Relaxed structures: Pm-3m PrHg(110) on F-43m BAs(110)

3 cells of PrHg(110) on 4 of BAs(110), with [1-11] along [1-10]; the film is strained by +2.0% and +2.0% in the plane and −2.0% along its normal. The learned potential PET-MAD placed the film on the substrate, for up to three pairs of terminations. DFT then relaxed up to 6 Å on each side of the interface, with the rest of the substrate held and the rest of the film rigid, and the same atoms of each slab alone.

The strained slab of Pm-3m PrHg(110) alone (15 Hg and 15 Pr atoms), relaxed in r2SCAN+rVV10:
30
Lattice="6.7606 0 0 0 9.5609 0 0 0 24" pbc="T T F"
Hg 1.767 0.8 6.83
Pr 5.147 0.801 6.781
Pr 0.64 3.988 6.781
Hg 4.02 3.987 6.83
Pr 2.893 7.175 6.781
Hg 6.274 7.174 6.83
Hg 6.275 2.395 9.297
Hg 1.768 5.582 9.297
Hg 4.021 8.769 9.297
Pr 2.891 2.394 9.395
Pr 5.145 5.581 9.395
Pr 0.638 8.768 9.395
Hg 1.762 0.805 11.992
Pr 5.142 0.805 11.992
Pr 0.635 3.992 11.992
Hg 4.015 3.992 11.992
Pr 2.888 7.179 11.992
Hg 6.269 7.179 11.992
Pr 2.891 2.393 14.691
Pr 5.144 5.58 14.691
Pr 0.637 8.767 14.691
Hg 6.279 2.398 14.823
Hg 1.772 5.585 14.823
Hg 4.025 8.772 14.823
Hg 1.774 0.796 17.379
Pr 5.15 0.797 17.447
Pr 0.643 3.984 17.447
Hg 4.027 3.983 17.379
Pr 2.896 7.171 17.447
Hg 6.281 7.17 17.379
